Relaxed structures: In0.125Ga0.875N/Al0.875Ga0.125N on GaN(0001)

Each layer is strained to the substrate's lattice, and an alloy is one quasirandom cell.

A superlattice of the two layers (Al22Ga22In4N48), relaxed in r2SCAN:
96
Lattice="6.364 0 0 -3.182 5.5114 0 0 0 30.6792" pbc="T T T"
N 1.692 0.874 0.592
N 4.672 0.874 0.585
N 3.183 3.667 0.645
N 0 3.784 0.615
In -0.001 1.825 1.326
Ga 3.183 1.83 1.313
Ga -1.598 4.608 1.283
Ga 1.598 4.609 1.28
N -1.683 4.654 3.24
N 1.684 4.655 3.238
N 3.183 1.834 3.314
N 0 1.738 3.433
Ga 3.182 3.686 3.938
Ga 1.6 0.905 3.997
Ga 4.765 0.905 3.998
In 0.001 3.714 4.031
N 3.182 3.673 5.929
N 1.597 0.903 5.974
N 4.767 0.903 5.974
N 0 3.671 6.149
Ga 0 1.809 6.642
Ga 3.182 1.839 6.594
Ga -1.615 4.59 6.649
Ga 1.614 4.59 6.649
N 0 1.827 8.616
N 3.182 1.848 8.553
N -1.61 4.591 8.598
N 1.609 4.591 8.598
Ga 1.611 0.916 9.21
Ga 4.752 0.916 9.21
Ga 0 3.688 9.203
Ga 3.182 3.664 9.242
N 1.694 0.876 11.146
N 4.669 0.876 11.146
N 3.182 3.664 11.209
N 0 3.784 11.162
Ga -1.598 4.609 11.825
Ga 1.597 4.609 11.825
In 0 1.827 11.872
Ga 3.182 1.831 11.868
N -1.688 4.657 13.782
N 1.687 4.658 13.782
N 3.182 1.837 13.864
N -0.001 1.74 13.981
Ga 1.6 0.907 14.548
Ga 4.762 0.907 14.548
Ga 3.181 3.687 14.495
In 0 3.72 14.562
N 1.599 0.905 16.522
N 4.764 0.905 16.526
N 3.181 3.675 16.495
N 0 3.676 16.687
Al 0.001 1.815 17.104
Al 3.181 1.835 17.083
Al -1.605 4.595 17.125
Al 1.605 4.594 17.13
N 0.002 1.818 18.991
N 3.18 1.837 18.977
N -1.606 4.597 19.001
N 1.605 4.595 19.012
Al -0.005 3.668 19.53
Al 1.591 0.916 19.565
Al 4.773 0.921 19.561
Al 3.186 3.669 19.568
N 4.77 0.96 21.444
N 3.22 3.65 21.444
N -0.039 3.652 21.421
N 1.593 0.917 21.454
Al 0.003 1.84 22.015
Al 3.178 1.836 22.025
Al -1.588 4.591 22.022
Ga 1.586 4.587 22.018
N 0.037 1.861 23.903
N 3.147 1.857 23.91
N -1.588 4.594 23.921
N 1.589 4.553 23.96
Al 1.59 0.919 24.494
Ga 4.777 0.927 24.508
Al -0.006 3.671 24.506
Al 3.189 3.673 24.497
N 1.588 0.921 26.388
N -0.003 3.672 26.395
N 3.186 3.676 26.381
N 4.776 0.924 26.453
Al 0.007 1.843 26.982
Al 3.176 1.847 26.958
Al -1.594 4.593 26.956
Al 1.595 4.585 26.96
N 3.178 1.85 28.834
N -1.597 4.592 28.84
N 1.598 4.587 28.843
N 0.004 1.843 28.876
Al 1.611 0.915 29.404
Al 4.754 0.915 29.394
Al 0 3.696 29.415
Al 3.183 3.673 29.42

A superlattice of the two layers (Al21Ga24In3N48), relaxed in r2SCAN:
96
Lattice="6.364 0 0 -3.182 5.5114 0 0 0 30.6792" pbc="T T T"
N -0.001 1.728 0.614
N -1.685 4.648 0.617
N 3.181 1.836 0.678
N 1.68 4.647 0.681
Ga 1.58 0.916 1.322
Ga 4.782 0.924 1.335
Ga 3.189 3.68 1.33
In -0.012 3.668 1.371
N 1.586 0.92 3.309
N 4.78 0.924 3.317
N 3.187 3.679 3.304
N 0 3.675 3.492
Ga 3.182 1.843 3.942
Ga 0.003 1.821 4.011
Ga -1.611 4.604 3.996
Ga 1.614 4.603 3.99
N 3.182 1.85 5.906
N -1.607 4.599 5.948
N 1.609 4.598 5.945
N 0.002 1.833 5.98
Ga 1.614 0.92 6.571
Ga 4.752 0.92 6.568
Ga 0.002 3.697 6.559
Ga 3.183 3.67 6.594
N 1.694 0.879 8.509
N 4.672 0.878 8.506
N 0.001 3.788 8.52
N 3.183 3.668 8.567
In 0 1.833 9.238
Ga 3.184 1.833 9.229
Ga -1.595 4.61 9.191
Ga 1.597 4.611 9.191
N 3.183 1.835 11.23
N -1.682 4.653 11.153
N 1.684 4.654 11.153
N 0 1.74 11.348
Ga 1.601 0.906 11.911
Ga 4.765 0.905 11.914
Ga 3.183 3.686 11.859
In 0.001 3.716 11.953
N 1.6 0.902 13.886
N 4.765 0.901 13.891
N 3.182 3.67 13.856
N 0.001 3.67 14.071
Ga 3.182 1.833 14.528
Ga 0.002 1.803 14.555
Ga -1.613 4.593 14.572
Ga 1.614 4.592 14.578
N 0.002 1.816 16.522
N 3.181 1.833 16.504
N -1.604 4.593 16.528
N 1.604 4.591 16.54
Al 1.592 0.913 17.085
Al 4.772 0.918 17.083
Al -0.004 3.665 17.057
Al 3.186 3.665 17.088
N -0.039 3.65 18.95
N 1.593 0.913 18.979
N 4.77 0.956 18.971
N 3.22 3.647 18.97
Al 0.003 1.836 19.545
Al 3.178 1.833 19.556
Al -1.589 4.588 19.555
Ga 1.588 4.584 19.554
N 0.036 1.857 21.436
N 3.146 1.856 21.444
N -1.59 4.59 21.456
N 1.59 4.55 21.498
Al 1.59 0.916 22.028
Ga 4.775 0.924 22.048
Al -0.007 3.669 22.042
Al 3.188 3.67 22.042
N 1.589 0.917 23.923
N -0.003 3.671 23.934
N 3.184 3.673 23.934
N 4.773 0.919 23.994
Al 0.007 1.839 24.513
Al 3.174 1.838 24.508
Al -1.591 4.593 24.505
Al 1.59 4.584 24.513
N 0.005 1.839 26.399
N 3.175 1.837 26.388
N -1.59 4.595 26.394
N 1.588 4.588 26.404
Al 4.768 0.923 26.95
Al 1.594 0.92 26.964
Al -0.004 3.673 26.974
Al 3.183 3.668 26.959
N 4.765 0.964 28.833
N 3.216 3.646 28.839
N 1.597 0.923 28.853
N -0.037 3.653 28.868
Al -0.001 1.818 29.418
Al 3.181 1.836 29.443
Al -1.608 4.603 29.422
Ga 1.605 4.604 29.431
